Relaxed structures: Ti7Nb3Ga3Sb3

One point defect at a time was put into Ti7Nb3Ga3Sb3: Ti vacancy (15-fold site); Sb vacancy. The perfect cell has 32 atoms. Its lattice was held, and the atoms relaxed.

Ti7Nb3Ga3Sb3 (P-62m), relaxed in r2SCAN:
{"group": "P-62m", "cell": {"a": 7.843, "c": 5.286}, "sites": [["Ga", "3g", 0, 0.6132, 0.5], ["Nb", "3g", 0, 0.2555, 0.5], ["Sb", "3f", 0, 0.4048, 0], ["Ti", "3f", 0, 0.7769, 0], ["Ti", "4h", "1/3", "2/3", 0.2617]]}

Ti7Nb3Ga3Sb3 (P-62m), relaxed in PBEsol:
{"group": "P-62m", "cell": {"a": 7.782, "c": 5.241}, "sites": [["Ga", "3g", 0, 0.3876, 0.5], ["Nb", "3g", 0, 0.7458, 0.5], ["Sb", "3f", 0, 0.5954, 0], ["Ti", "3f", 0, 0.2231, 0], ["Ti", "4h", "1/3", "2/3", 0.2621]]}

A neutral Ti vacancy (15-fold site) in Ti7Nb3Ga3Sb3 (P-62m), 32-atom cell, relaxed in r2SCAN:
{"group": "Amm2", "cell": {"a": 10.571, "b": 13.585, "c": 7.843}, "sites": [["Ga", "4c", 0.2488, 0, 0.3919], ["Ga", "8f", 0.2502, 0.1951, 0.806], ["Nb", "4c", 0.2422, 0, 0.7483], ["Nb", "8f", 0.2622, 0.1199, 0.1213], ["Sb", "2a", 0, 0, 0.5825], ["Sb", "2b", 0.5, 0, 0.6037], ["Sb", "4d", 0, 0.1784, 0.1967], ["Sb", "4e", 0.5, 0.2041, 0.2084], ["Ti", "2b", 0.5, 0, 0.2387], ["Ti", "4d", 0, 0.122, 0.8624], ["Ti", "4e", 0.5, 0.1135, 0.8957], ["Ti", "8f", 0.1282, 0.1711, 0.5067], ["Ti", "8f", 0.369, 0.1669, 0.5025]]}

A neutral Ti vacancy (15-fold site) in Ti7Nb3Ga3Sb3 (P-62m), 32-atom cell, relaxed in PBEsol:
{"group": "Amm2", "cell": {"a": 10.481, "b": 13.479, "c": 7.782}, "sites": [["Ga", "4c", 0.2477, 0, 0.3923], ["Ga", "8f", 0.2503, 0.1956, 0.8057], ["Nb", "4c", 0.2428, 0, 0.7492], ["Nb", "8f", 0.2618, 0.1197, 0.1207], ["Sb", "2a", 0, 0, 0.5818], ["Sb", "2b", 0.5, 0, 0.6033], ["Sb", "4d", 0, 0.1774, 0.1976], ["Sb", "4e", 0.5, 0.2039, 0.2077], ["Ti", "2b", 0.5, 0, 0.2388], ["Ti", "4d", 0, 0.122, 0.8625], ["Ti", "4e", 0.5, 0.1135, 0.8947], ["Ti", "8f", 0.1282, 0.1718, 0.5076], ["Ti", "8f", 0.3687, 0.1667, 0.5022]]}

A neutral Sb vacancy in Ti7Nb3Ga3Sb3 (P-62m), 32-atom cell, relaxed in r2SCAN:
{"group": "Amm2", "cell": {"a": 10.571, "b": 13.585, "c": 7.843}, "sites": [["Ga", "4c", 0.2507, 0, 0.3921], ["Ga", "8f", 0.2458, 0.197, 0.8038], ["Nb", "4c", 0.2301, 0, 0.7466], ["Nb", "8f", 0.2582, 0.1166, 0.1165], ["Sb", "2b", 0.5, 0, 0.6069], ["Sb", "4d", 0, 0.1939, 0.1857], ["Sb", "4e", 0.5, 0.2022, 0.2039], ["Ti", "2a", 0, 0, 0.2856], ["Ti", "2b", 0.5, 0, 0.2447], ["Ti", "4d", 0, 0.1049, 0.8534], ["Ti", "4e", 0.5, 0.1161, 0.8899], ["Ti", "8f", 0.1263, 0.1578, 0.5012], ["Ti", "8f", 0.3689, 0.1679, 0.4998]]}

A neutral Sb vacancy in Ti7Nb3Ga3Sb3 (P-62m), 32-atom cell, relaxed in PBEsol:
{"group": "Amm2", "cell": {"a": 10.481, "b": 13.479, "c": 7.782}, "sites": [["Ga", "4c", 0.2484, 0, 0.3912], ["Ga", "8f", 0.255, 0.1979, 0.8027], ["Nb", "4c", 0.2701, 0, 0.7473], ["Nb", "8f", 0.2426, 0.1153, 0.1142], ["Sb", "2a", 0, 0, 0.6063], ["Sb", "4d", 0, 0.2016, 0.2028], ["Sb", "4e", 0.5, 0.1955, 0.186], ["Ti", "2a", 0, 0, 0.2457], ["Ti", "2b", 0.5, 0, 0.2754], ["Ti", "4d", 0, 0.1167, 0.8881], ["Ti", "4e", 0.5, 0.1053, 0.8565], ["Ti", "8f", 0.1318, 0.1679, 0.4995], ["Ti", "8f", 0.3746, 0.156, 0.5009]]}
